Relaxed structures: P-4m2 InGaAs2(100) [zincblende (110)] on P3221 SiO2(01-11)

4 cells of InGaAs2(100) on 3 of SiO2(01-11), with [01-1] along [1-213]; the film is strained by +1.8% and +0.3% in the plane and −0.4% along its normal. The learned potential PET-MAD placed the film on the substrate, for up to three pairs of terminations. DFT then relaxed up to 6 Å on each side of the interface, with the rest of the substrate held and the rest of the film rigid, and the same atoms of each slab alone.

The interface (48 As, 24 Ga, 24 In, 108 O and 54 Si atoms), relaxed in r2SCAN+rVV10:
258
Lattice="-2.437 6.8404 0 -12.185 -6.8404 0 0 0 57.6" pbc="T T F"
O -13.514 -1.362 7.117
O -8.64 -1.362 7.117
O -3.766 -1.362 7.117
O -10.377 -3.368 7.915
O -7.94 3.472 7.915
O -3.065 3.472 7.915
Si -9.454 -2.025 8.231
Si -4.58 -2.025 8.231
Si -2.143 4.815 8.231
O -12.298 -5.225 8.381
O -9.861 1.616 8.381
O -4.987 1.616 8.381
Si -10.875 -4.575 8.801
Si -8.438 2.265 8.801
Si -3.564 2.265 8.801
O -12.319 0.99 8.929
O -7.445 0.99 8.929
O -2.571 0.99 8.929
O -10.539 -0.976 9.02
O -5.665 -0.976 9.02
O -3.228 5.864 9.02
Si -10.815 0.562 9.086
Si -5.941 0.562 9.086
Si -1.067 0.562 9.086
O -13.479 -2.534 9.589
O -8.605 -2.534 9.589
O -6.168 4.306 9.589
O -11.085 -4.132 10.362
O -8.648 2.708 10.362
O -3.774 2.708 10.362
O -10.47 0.84 11.032
O -5.596 0.84 11.032
O -0.722 0.84 11.032
Si -13.465 -2.137 11.12
Si -8.591 -2.137 11.12
Si -6.154 4.703 11.12
O -12.473 -0.868 11.403
O -7.599 -0.867 11.403
O -2.725 -0.868 11.403
Si -12.012 -4.604 11.554
Si -9.575 2.236 11.554
Si -4.701 2.236 11.554
O -10.006 -1.704 11.755
O -5.132 -1.704 11.755
O -2.695 5.136 11.755
O -13.042 -3.454 11.983
O -8.168 -3.454 11.983
Si -11.025 -0.511 11.974
Si -6.151 -0.511 11.974
Si -1.277 -0.511 11.974
O -5.731 3.386 11.983
O -11.078 -4.918 12.809
O -8.641 1.922 12.809
O -3.767 1.922 12.809
O -11.078 -0.194 13.55
O -6.204 -0.194 13.55
O -1.33 -0.194 13.55
Si -11.053 -4.657 14.405
Si -8.616 2.183 14.405
Si -3.742 2.183 14.405
O -12.947 -1.725 14.553
O -8.073 -1.725 14.553
O -3.199 -1.725 14.553
O -10.093 -3.396 14.725
O -7.656 3.445 14.725
O -2.782 3.444 14.725
Si -12.012 -0.438 14.84
Si -7.138 -0.438 14.84
Si -2.264 -0.438 14.84
O -12.53 -4.321 14.955
O -10.093 2.519 14.955
O -5.219 2.519 14.955
O -12.947 0.849 15.127
O -8.073 0.849 15.127
O -3.199 0.849 15.127
Si -13.49 -3.06 15.276
Si -8.616 -3.06 15.276
Si -6.179 3.78 15.276
O -11.078 -0.683 16.131
O -6.204 -0.683 16.131
O -1.33 -0.683 16.131
O -13.515 -2.799 16.871
O -8.641 -2.799 16.871
O -6.204 4.042 16.871
Si -11.053 -0.421 17.726
Si -6.179 -0.421 17.726
Si -1.305 -0.421 17.726
O -10.51 -4.33 17.875
O -8.073 2.51 17.875
O -3.199 2.51 17.875
O -10.093 0.84 18.047
O -5.219 0.84 18.047
O -0.345 0.84 18.047
Si -9.575 -3.043 18.162
Si -7.138 3.797 18.162
Si -2.264 3.797 18.162
O -12.53 -0.085 18.277
O -7.656 -0.085 18.277
O -2.782 -0.085 18.277
O -10.51 -1.756 18.449
O -5.636 -1.756 18.449
O -3.199 5.085 18.449
Si -11.053 -5.665 18.597
Si -8.616 1.176 18.597
Si -3.742 1.176 18.597
O -8.641 -3.287 19.452
O -6.204 3.553 19.452
O -1.33 3.553 19.452
O -11.078 -5.403 20.193
O -8.641 1.437 20.193
O -3.767 1.437 20.193
Si -6.138 3.902 21.04
Si -8.593 -3.06 21.051
Si -13.489 -3.021 21.052
O -10.534 -0.131 21.198
O -5.711 -0.026 21.23
O -12.53 -1.757 21.353
O -7.65 -1.796 21.392
O -5.146 5.146 21.374
O -10.091 -2.744 21.546
O -0.6 -0.078 21.495
Si -9.57 1.134 21.466
Si -4.739 1.242 21.471
Si -11.897 -5.57 21.586
O -5.173 -2.588 21.579
O -2.77 4.145 21.632
O -8.026 -4.39 21.773
O -12.92 -4.335 21.78
O -5.611 2.566 21.764
Si -11.043 -1.488 21.916
Si -6.192 -1.393 21.954
Si -3.694 5.403 22.061
O -8.539 0.77 22.649
O -3.821 1.005 22.765
O -10.891 -5.55 22.859
O -11.031 -1.358 23.508
O -6.215 -1.198 23.552
O -3.785 5.508 23.672
Si -8.477 1.206 24.193
Si -3.658 1.41 24.311
O -7.506 2.486 24.338
O -2.547 2.602 24.398
Si -10.826 -5.492 24.486
O -9.986 1.621 24.574
O -5.801 4.336 24.851
Si -11.702 -1.338 24.982
Si -6.915 -1.246 25.009
O -12.701 -0.051 25.012
O -5.03 1.843 25.04
Si -4.725 5.54 24.993
O -12.333 -5.242 25.063
O -9.877 -4.286 25.074
O -12.686 -2.663 25.094
O -7.941 0.005 25.119
O -3.12 0.097 25.054
O -7.775 -2.614 25.154
Si -1.241 2.773 25.341
Si -6.271 2.862 25.328
Si -8.305 -4.102 25.471
O -10.494 -1.243 26.035
O -5.78 -1.04 26.119
O -3.974 5.492 26.414
As -2.118 2.173 27.54
Ga -7.356 2.967 27.532
As -9.892 2.085 27.578
As -4.916 -1.345 27.669
Ga -10.53 -0.409 27.705
Ga -2.417 -0.345 27.701
As -12.838 -1.179 27.852
Ga -12.484 -3.412 28.543
In -3.829 3.11 29.522
As -8.931 -1.074 29.585
In -6.398 -0.316 29.615
In -8.611 -3.667 29.682
As -6.355 2.303 29.682
As -4.053 5.711 29.877
In -13.772 -0.3 30.029
As -11.072 -4.546 30.054
As -5.075 -1.224 31.737
As -2.581 2.206 31.711
Ga -9.919 -0.311 31.753
As -9.81 2.196 31.776
Ga -7.493 3.118 31.779
Ga -12.44 -3.688 31.904
As -12.248 -1.228 31.902
Ga -2.767 -0.302 31.862
As -11.274 -4.515 33.86
In -8.759 -3.722 33.86
As -8.837 -1.094 33.86
In -13.633 -0.302 33.86
In -6.322 -0.302 33.86
As -6.4 2.326 33.86
In -3.885 3.118 33.86
As -3.963 5.746 33.86
Ga -12.418 -3.734 35.916
As -12.308 -1.241 35.915
As -4.997 -1.241 35.915
Ga -9.982 -0.313 35.916
Ga -2.671 -0.314 35.916
As -9.871 2.179 35.915
As -2.56 2.179 35.915
Ga -7.545 3.107 35.916
As -11.274 -4.515 37.971
In -8.759 -3.722 37.971
As -8.837 -1.094 37.971
In -13.633 -0.302 37.971
In -6.322 -0.302 37.971
As -6.4 2.326 37.971
In -3.885 3.118 37.971
As -3.963 5.746 37.971
Ga -12.418 -3.734 40.027
As -12.308 -1.241 40.026
As -4.997 -1.241 40.026
Ga -9.982 -0.313 40.027
Ga -2.671 -0.314 40.027
As -9.871 2.179 40.026
As -2.56 2.179 40.026
Ga -7.545 3.107 40.027
As -11.274 -4.515 42.082
In -8.759 -3.722 42.082
As -8.837 -1.094 42.082
In -13.633 -0.302 42.082
In -6.322 -0.302 42.082
As -6.4 2.326 42.082
In -3.885 3.118 42.082
As -3.963 5.746 42.082
Ga -12.418 -3.734 44.138
As -12.308 -1.241 44.137
As -4.997 -1.241 44.137
Ga -9.982 -0.313 44.138
Ga -2.671 -0.314 44.138
As -9.871 2.179 44.137
As -2.56 2.179 44.137
Ga -7.545 3.107 44.138
As -11.3 -4.512 46.197
In -8.774 -3.729 46.178
As -8.863 -1.092 46.197
In -13.648 -0.309 46.178
In -6.337 -0.309 46.178
As -6.426 2.328 46.197
In -3.9 3.111 46.178
As -3.989 5.748 46.197
Ga -12.408 -3.73 48.298
As -12.3 -1.235 48.265
As -4.989 -1.235 48.265
Ga -9.971 -0.31 48.298
Ga -2.66 -0.31 48.298
As -9.863 2.185 48.265
As -2.552 2.185 48.265
Ga -7.534 3.11 48.298
In -9.108 -3.479 49.852
In -13.982 -0.059 49.852
In -6.671 -0.059 49.852
In -4.234 3.361 49.852
As -11.456 -4.386 50.481
As -9.019 -0.966 50.481
As -6.582 2.455 50.481
As -4.145 5.875 50.481

The strained slab of P-4m2 InGaAs2(100) [zincblende (110)] alone (48 As, 24 Ga and 24 In atoms), relaxed in r2SCAN+rVV10:
96
Lattice="-2.437 6.8404 0 -12.185 -6.8404 0 0 0 38.4" pbc="T T F"
As -12.397 -1.159 7.667
As -5.087 -1.161 7.666
As -9.961 2.261 7.665
As -2.648 2.259 7.668
Ga -12.738 -3.493 8.435
Ga -10.3 -0.072 8.435
Ga -2.991 -0.074 8.436
Ga -7.864 3.346 8.435
In -8.735 -3.743 9.88
In -13.609 -0.322 9.88
In -6.298 -0.323 9.88
In -3.861 3.097 9.88
As -11.248 -4.534 10.065
As -8.811 -1.115 10.065
As -6.374 2.305 10.065
As -3.937 5.726 10.065
As -12.316 -1.214 12.025
As -5.005 -1.214 12.025
As -9.879 2.206 12.025
As -2.568 2.206 12.025
Ga -12.417 -3.716 12.098
Ga -9.98 -0.295 12.098
Ga -2.669 -0.296 12.098
Ga -7.543 3.124 12.098
As -11.267 -4.518 14.119
In -8.751 -3.725 14.119
As -8.83 -1.098 14.119
In -13.625 -0.305 14.119
In -6.314 -0.305 14.119
As -6.393 2.323 14.119
In -3.877 3.115 14.119
As -3.956 5.743 14.119
Ga -12.411 -3.737 16.175
As -12.301 -1.244 16.174
As -4.99 -1.244 16.174
Ga -9.974 -0.317 16.175
Ga -2.663 -0.317 16.175
As -9.864 2.176 16.174
As -2.553 2.176 16.174
Ga -7.537 3.104 16.175
As -11.267 -4.518 18.23
In -8.751 -3.725 18.23
As -8.83 -1.098 18.23
In -13.625 -0.305 18.23
In -6.314 -0.305 18.23
As -6.393 2.323 18.23
In -3.877 3.115 18.23
As -3.956 5.743 18.23
Ga -12.411 -3.737 20.286
As -12.301 -1.244 20.285
As -4.99 -1.244 20.285
Ga -9.974 -0.317 20.286
Ga -2.663 -0.317 20.286
As -9.864 2.176 20.285
As -2.553 2.176 20.285
Ga -7.537 3.104 20.286
As -11.267 -4.518 22.341
In -8.751 -3.725 22.341
As -8.83 -1.098 22.341
In -13.625 -0.305 22.341
In -6.314 -0.305 22.341
As -6.393 2.323 22.341
In -3.877 3.115 22.341
As -3.956 5.743 22.341
Ga -12.411 -3.737 24.397
As -12.301 -1.244 24.396
As -4.99 -1.244 24.396
Ga -9.974 -0.317 24.397
Ga -2.663 -0.317 24.397
As -9.864 2.176 24.396
As -2.553 2.176 24.396
Ga -7.537 3.104 24.397
In -8.766 -3.732 26.437
In -13.64 -0.312 26.437
In -6.329 -0.312 26.437
In -3.892 3.108 26.437
As -11.293 -4.515 26.457
As -8.856 -1.095 26.457
As -6.419 2.325 26.457
As -3.982 5.745 26.457
As -12.293 -1.238 28.524
As -4.982 -1.238 28.524
As -9.856 2.182 28.524
As -2.545 2.182 28.524
Ga -12.401 -3.733 28.557
Ga -9.964 -0.313 28.557
Ga -2.653 -0.313 28.557
Ga -7.527 3.107 28.557
In -9.101 -3.482 30.111
In -13.975 -0.062 30.111
In -6.664 -0.062 30.111
In -4.227 3.358 30.111
As -11.449 -4.389 30.74
As -9.012 -0.969 30.74
As -6.575 2.452 30.74
As -4.138 5.872 30.74

The interface (48 As, 24 Ga, 24 In, 108 O and 54 Si atoms), relaxed in r2SCAN+rVV10:
258
Lattice="-2.437 6.8404 0 -12.185 -6.8404 0 0 0 57.6" pbc="T T F"
O -13.514 -1.362 7.031
O -8.64 -1.362 7.031
O -3.766 -1.362 7.031
O -10.377 -3.368 7.83
O -7.94 3.472 7.83
O -3.065 3.472 7.83
Si -9.454 -2.025 8.145
Si -4.58 -2.025 8.145
Si -2.143 4.815 8.145
O -12.298 -5.225 8.295
O -9.861 1.616 8.295
O -4.987 1.616 8.295
Si -10.875 -4.575 8.715
Si -8.438 2.265 8.715
Si -3.564 2.265 8.715
O -12.319 0.99 8.844
O -7.445 0.99 8.844
O -2.571 0.99 8.844
O -10.539 -0.976 8.934
O -5.665 -0.976 8.934
O -3.228 5.864 8.934
Si -10.815 0.562 9
Si -5.941 0.562 9
Si -1.067 0.562 9
O -13.479 -2.534 9.503
O -8.605 -2.534 9.503
O -6.168 4.306 9.503
O -11.085 -4.132 10.276
O -8.648 2.708 10.276
O -3.774 2.708 10.276
O -10.47 0.84 10.946
O -5.596 0.84 10.946
O -0.722 0.84 10.946
Si -13.465 -2.137 11.034
Si -8.591 -2.137 11.034
Si -6.154 4.703 11.034
O -12.473 -0.868 11.318
O -7.599 -0.867 11.318
O -2.725 -0.868 11.318
Si -12.012 -4.604 11.468
Si -9.575 2.236 11.468
Si -4.701 2.236 11.468
O -10.006 -1.704 11.669
O -5.132 -1.704 11.669
O -2.695 5.136 11.669
O -13.042 -3.454 11.897
O -8.168 -3.454 11.897
Si -11.025 -0.511 11.888
Si -6.151 -0.511 11.888
Si -1.277 -0.511 11.888
O -5.731 3.386 11.897
O -11.078 -4.918 12.724
O -8.641 1.922 12.724
O -3.767 1.922 12.724
O -11.078 -0.194 13.464
O -6.204 -0.194 13.464
O -1.33 -0.194 13.464
Si -11.053 -4.657 14.319
Si -8.616 2.183 14.319
Si -3.742 2.183 14.319
O -12.947 -1.725 14.467
O -8.073 -1.725 14.467
O -3.199 -1.725 14.467
O -10.093 -3.396 14.64
O -7.656 3.445 14.64
O -2.782 3.444 14.64
Si -12.012 -0.438 14.755
Si -7.138 -0.438 14.755
Si -2.264 -0.438 14.755
O -12.53 -4.321 14.87
O -10.093 2.519 14.87
O -5.219 2.519 14.87
O -12.947 0.849 15.042
O -8.073 0.849 15.042
O -3.199 0.849 15.042
Si -13.49 -3.06 15.19
Si -8.616 -3.06 15.19
Si -6.179 3.78 15.19
O -11.078 -0.683 16.045
O -6.204 -0.683 16.045
O -1.33 -0.683 16.045
O -13.515 -2.799 16.786
O -8.641 -2.799 16.786
O -6.204 4.042 16.786
Si -11.053 -0.421 17.641
Si -6.179 -0.421 17.641
Si -1.305 -0.421 17.641
O -10.51 -4.33 17.789
O -8.073 2.51 17.789
O -3.199 2.51 17.789
O -10.093 0.84 17.961
O -5.219 0.84 17.961
O -0.345 0.84 17.961
Si -9.575 -3.043 18.076
Si -7.138 3.797 18.076
Si -2.264 3.797 18.076
O -12.53 -0.085 18.191
O -7.656 -0.085 18.191
O -2.782 -0.085 18.191
O -10.51 -1.756 18.363
O -5.636 -1.756 18.363
O -3.199 5.085 18.363
Si -11.053 -5.665 18.512
Si -8.616 1.176 18.512
Si -3.742 1.176 18.512
O -8.641 -3.287 19.367
O -6.204 3.553 19.367
O -1.33 3.553 19.367
O -11.078 -5.403 20.107
O -8.641 1.437 20.107
O -3.767 1.437 20.107
Si -8.63 -3.025 20.959
Si -13.445 -2.943 20.957
O -5.697 -0.133 21.034
Si -6.162 3.784 20.969
O -7.682 -1.754 21.233
O -12.465 -1.683 21.247
O -0.847 -0.029 21.185
O -10.347 -0.072 21.313
Si -12.037 -5.61 21.391
Si -4.735 1.121 21.355
O -5.2 5.024 21.353
O -10.103 -2.702 21.514
O -5.225 -2.726 21.454
Si -9.473 1.275 21.493
O -2.723 4.25 21.523
O -12.894 -4.273 21.682
O -8.06 -4.332 21.694
O -5.621 2.437 21.682
Si -6.199 -1.475 21.79
Si -11.005 -1.417 21.904
Si -3.743 5.44 21.919
O -11.077 -5.881 22.648
O -3.79 0.706 22.589
O -8.515 1.291 22.806
O -6.234 -1.314 23.374
O -11.055 -1.251 23.504
O -3.755 5.653 23.523
Si -3.632 1.208 24.105
O -2.621 2.462 24.099
Si -10.937 -5.479 24.196
O -9.85 -4.273 24.299
Si -8.412 1.376 24.434
O -13.095 -2.518 24.511
O -5.087 1.658 24.623
O -12.34 -5.034 24.848
Si -12.006 -1.347 24.808
Si -6.863 -1.329 24.866
O -7.899 -2.61 25.008
O -7.827 -0.015 24.957
O -12.842 0.058 24.974
O -7.44 2.581 24.995
Si -4.47 5.633 24.981
O -3.068 0.039 25.057
O -9.896 1.655 25.066
Si -1.37 2.87 25.058
O -5.335 4.266 25.096
Si -8.593 -4.028 25.285
Si -5.889 2.798 25.446
O -5.65 -1.359 25.891
O -11.245 -1.538 26.192
O -3.403 5.857 26.16
In -2.408 2.925 27.422
As -9.573 -4.515 27.488
In -12.093 -0.296 27.621
As -5.061 2.28 27.628
In -5.473 -0.338 27.695
As -2.502 5.569 27.711
As -7.975 -0.937 27.856
In -7.429 -3.361 28.368
As -3.696 -1.205 29.506
Ga -11.028 -3.702 29.583
Ga -1.351 -0.328 29.617
As -1.156 2.147 29.588
Ga -6.094 3.166 29.712
As -11.024 -1.243 29.808
As -8.352 2.146 29.888
Ga -8.703 -0.343 29.995
As -9.935 -4.527 31.699
In -4.896 -0.314 31.691
In -2.46 3.091 31.701
As -2.69 5.722 31.721
In -7.425 -3.717 31.822
In -12.383 -0.323 31.817
As -4.983 2.327 31.752
As -7.422 -1.102 31.894
Ga -11.056 -3.732 33.819
As -10.946 -1.239 33.818
As -3.635 -1.24 33.818
Ga -8.62 -0.312 33.819
Ga -1.308 -0.312 33.819
As -8.509 2.181 33.818
As -1.198 2.181 33.818
Ga -6.183 3.108 33.819
As -9.912 -4.513 35.874
In -7.397 -3.721 35.874
As -7.475 -1.093 35.874
In -12.271 -0.3 35.874
In -4.96 -0.3 35.874
As -5.038 2.327 35.874
In -2.523 3.12 35.874
As -2.601 5.747 35.874
Ga -11.056 -3.732 37.93
As -10.946 -1.239 37.929
As -3.635 -1.24 37.929
Ga -8.62 -0.312 37.93
Ga -1.308 -0.312 37.93
As -8.509 2.181 37.929
As -1.198 2.181 37.929
Ga -6.183 3.108 37.93
As -9.912 -4.513 39.985
In -7.397 -3.721 39.985
As -7.475 -1.093 39.985
In -12.271 -0.3 39.985
In -4.96 -0.3 39.985
As -5.038 2.327 39.985
In -2.523 3.12 39.985
As -2.601 5.747 39.985
Ga -11.056 -3.732 42.041
As -10.946 -1.239 42.04
As -3.635 -1.24 42.04
Ga -8.62 -0.312 42.041
Ga -1.308 -0.312 42.041
As -8.509 2.181 42.04
As -1.198 2.181 42.04
Ga -6.183 3.108 42.041
As -9.912 -4.513 44.096
In -7.397 -3.721 44.096
As -7.475 -1.093 44.096
In -12.271 -0.3 44.096
In -4.96 -0.3 44.096
As -5.038 2.327 44.096
In -2.523 3.12 44.096
As -2.601 5.747 44.096
Ga -11.064 -3.711 46.125
Ga -8.627 -0.291 46.125
Ga -1.316 -0.291 46.125
Ga -6.19 3.129 46.125
As -10.966 -1.209 46.184
As -3.655 -1.209 46.184
As -8.529 2.211 46.184
As -1.218 2.211 46.184
As -9.894 -4.52 48.161
As -7.457 -1.099 48.161
As -5.02 2.321 48.161
As -2.583 5.741 48.161
In -7.374 -3.731 48.339
In -12.248 -0.311 48.339
In -4.937 -0.311 48.339
In -2.5 3.109 48.339
Ga -11.369 -3.484 49.801
Ga -8.932 -0.063 49.801
Ga -1.621 -0.064 49.801
Ga -6.495 3.357 49.801
As -11.037 -1.145 50.558
As -3.726 -1.145 50.558
As -8.6 2.275 50.558
As -1.289 2.275 50.558

The strained slab of P-4m2 InGaAs2(100) [zincblende (110)] alone (48 As, 24 Ga and 24 In atoms), relaxed in r2SCAN+rVV10:
96
Lattice="-2.437 6.8404 0 -12.185 -6.8404 0 0 0 38.4" pbc="T T F"
As -10.081 -4.41 7.673
As -7.644 -0.989 7.673
As -5.207 2.431 7.673
As -2.77 5.851 7.673
In -7.735 -3.502 8.29
In -12.609 -0.082 8.29
In -5.298 -0.082 8.29
In -2.861 3.338 8.29
Ga -11.029 -3.749 9.845
Ga -8.592 -0.329 9.845
Ga -1.281 -0.329 9.845
Ga -6.155 3.091 9.845
As -10.926 -1.25 9.879
As -3.615 -1.25 9.879
As -8.489 2.17 9.879
As -1.178 2.17 9.879
As -9.924 -4.518 11.944
As -7.487 -1.098 11.944
As -5.05 2.322 11.944
As -2.613 5.742 11.944
In -7.398 -3.736 11.959
In -12.272 -0.316 11.959
In -4.961 -0.317 11.959
In -2.524 3.104 11.959
Ga -11.044 -3.74 14.004
As -10.934 -1.247 14.004
As -3.623 -1.247 14.004
Ga -8.607 -0.32 14.004
Ga -1.296 -0.32 14.004
As -8.497 2.173 14.004
As -1.186 2.173 14.004
Ga -6.17 3.1 14.004
As -9.9 -4.521 16.059
In -7.384 -3.728 16.059
As -7.463 -1.101 16.059
In -12.258 -0.308 16.059
In -4.947 -0.308 16.059
As -5.026 2.319 16.059
In -2.51 3.112 16.059
As -2.589 5.74 16.059
Ga -11.044 -3.74 18.115
As -10.934 -1.247 18.115
As -3.623 -1.247 18.115
Ga -8.607 -0.32 18.115
Ga -1.296 -0.32 18.115
As -8.497 2.173 18.115
As -1.186 2.173 18.115
Ga -6.17 3.1 18.115
As -9.9 -4.521 20.17
In -7.384 -3.728 20.17
As -7.463 -1.101 20.17
In -12.258 -0.308 20.17
In -4.947 -0.308 20.17
As -5.026 2.319 20.17
In -2.51 3.112 20.17
As -2.589 5.74 20.17
Ga -11.044 -3.74 22.226
As -10.934 -1.247 22.226
As -3.623 -1.247 22.226
Ga -8.607 -0.32 22.226
Ga -1.296 -0.32 22.226
As -8.497 2.173 22.226
As -1.186 2.173 22.226
Ga -6.17 3.1 22.226
As -9.9 -4.521 24.281
In -7.384 -3.728 24.281
As -7.463 -1.101 24.281
In -12.258 -0.308 24.281
In -4.947 -0.308 24.281
As -5.026 2.319 24.281
In -2.51 3.112 24.281
As -2.589 5.74 24.281
Ga -11.052 -3.719 26.31
Ga -8.615 -0.299 26.31
Ga -1.304 -0.299 26.31
Ga -6.178 3.121 26.31
As -10.954 -1.217 26.369
As -3.643 -1.217 26.369
As -8.517 2.204 26.369
As -1.206 2.204 26.369
As -9.882 -4.527 28.346
As -7.445 -1.107 28.346
As -5.008 2.313 28.346
As -2.571 5.733 28.346
In -7.362 -3.739 28.524
In -12.236 -0.319 28.524
In -4.925 -0.319 28.524
In -2.488 3.101 28.524
Ga -11.357 -3.492 29.987
Ga -8.92 -0.071 29.987
Ga -1.609 -0.071 29.987
Ga -6.483 3.349 29.987
As -11.024 -1.153 30.743
As -3.713 -1.153 30.743
As -8.587 2.267 30.743
As -1.276 2.267 30.743
